Relaxed structures: P63/mmc Zr(0001) on R-3m NaRhO2(0001)

2 cells of Zr(0001) on 2 of NaRhO2(0001), with [11-20] along [11-20]; the film is strained by −3.9% and −3.9% in the plane and +2.8% along its normal. The learned potential PET-MAD placed the film on the substrate, for up to three pairs of terminations. DFT then relaxed up to 6 Å on each side of the interface, with the rest of the substrate held and the rest of the film rigid, and the same atoms of each slab alone.

The interface (8 Na, 16 O, 8 Rh and 10 Zr atoms), relaxed in r2SCAN+rVV10:
42
Lattice="-1.5554 2.694 0 -4.6662 -2.694 0 0 0 48" pbc="T T F"
Na -4.691 0.88 7.397
O -6.211 0.005 8.734
O -3.122 -0.007 8.681
Rh -1.547 -0.892 9.707
Rh -4.673 -0.901 9.755
O -3.097 -1.787 10.776
O -1.571 0.89 10.762
Na -6.219 0 12.245
Na -3.108 -0.002 12.251
O -4.666 -0.898 13.736
O -1.555 -0.898 13.736
Rh -3.111 -1.796 14.764
Rh -1.555 0.898 14.764
O -3.111 0 15.793
O 0 0 15.793
Na -4.666 -0.898 17.29
Na -1.555 -0.898 17.29
O -3.111 -1.796 18.788
O -1.555 0.898 18.788
Rh -3.111 0 19.816
Rh 0 0 19.816
O -4.666 -0.898 20.845
O -1.555 -0.898 20.845
Na -3.115 -1.798 22.341
Na -1.56 0.896 22.342
O -4.666 -2.693 23.843
O -3.129 -0.009 23.838
Rh -4.683 -0.906 24.875
Rh -1.558 -0.899 24.852
O -1.574 0.888 25.824
O -3.11 -1.794 25.851
Na -3.134 -0.012 27.281
Zr -1.056 1.203 30.231
Zr -2.676 -1.527 30.508
Zr -1.076 -0.606 32.814
Zr -4.242 -0.638 32.969
Zr -2.633 -1.5 35.6
Zr -1.078 1.194 35.6
Zr -4.185 -0.593 38.253
Zr -1.074 -0.593 38.253
Zr -2.627 -1.469 40.735
Zr -1.072 1.225 40.735

The slab of R-3m NaRhO2(0001) alone (8 Na, 16 O and 8 Rh atoms), relaxed in r2SCAN+rVV10:
32
Lattice="-1.5554 2.694 0 -4.6662 -2.694 0 0 0 33.6" pbc="T T F"
Na -4.691 0.88 6.91
O -6.211 0.005 8.247
O -3.122 -0.007 8.194
Rh -1.547 -0.892 9.22
Rh -4.673 -0.901 9.268
O -3.097 -1.787 10.288
O -1.571 0.89 10.274
Na -6.219 0 11.758
Na -3.108 -0.002 11.764
O -4.666 -0.898 13.248
O -1.555 -0.898 13.248
Rh -3.111 -1.796 14.277
Rh -1.555 0.898 14.277
O -3.111 0 15.306
O 0 0 15.306
Na -4.666 -0.898 16.803
Na -1.555 -0.898 16.803
O -3.111 -1.796 18.3
O -1.555 0.898 18.3
Rh -3.111 0 19.329
Rh 0 0 19.329
O -4.666 -0.898 20.358
O -1.555 -0.898 20.358
Na -4.665 0.899 21.863
Na -1.556 0.897 21.863
O -4.657 -2.689 23.375
O -3.118 -0.004 23.367
Rh -4.674 -0.903 24.41
Rh -1.546 -0.893 24.385
O -3.103 -1.792 25.425
O -1.559 0.896 25.394
Na -3.099 0.006 26.696

The strained slab of P63/mmc Zr(0001) alone (10 Zr atoms), relaxed in r2SCAN+rVV10:
10
Lattice="-1.5554 2.694 0 -4.6662 -2.694 0 0 0 24" pbc="T T F"
Zr -2.675 -1.522 6.845
Zr -1.118 1.189 6.842
Zr -4.228 -0.612 9.324
Zr -1.123 -0.605 9.319
Zr -2.644 -1.505 12.005
Zr -1.089 1.189 12.005
Zr -4.196 -0.598 14.659
Zr -1.086 -0.598 14.659
Zr -2.638 -1.474 17.14
Zr -1.083 1.22 17.14
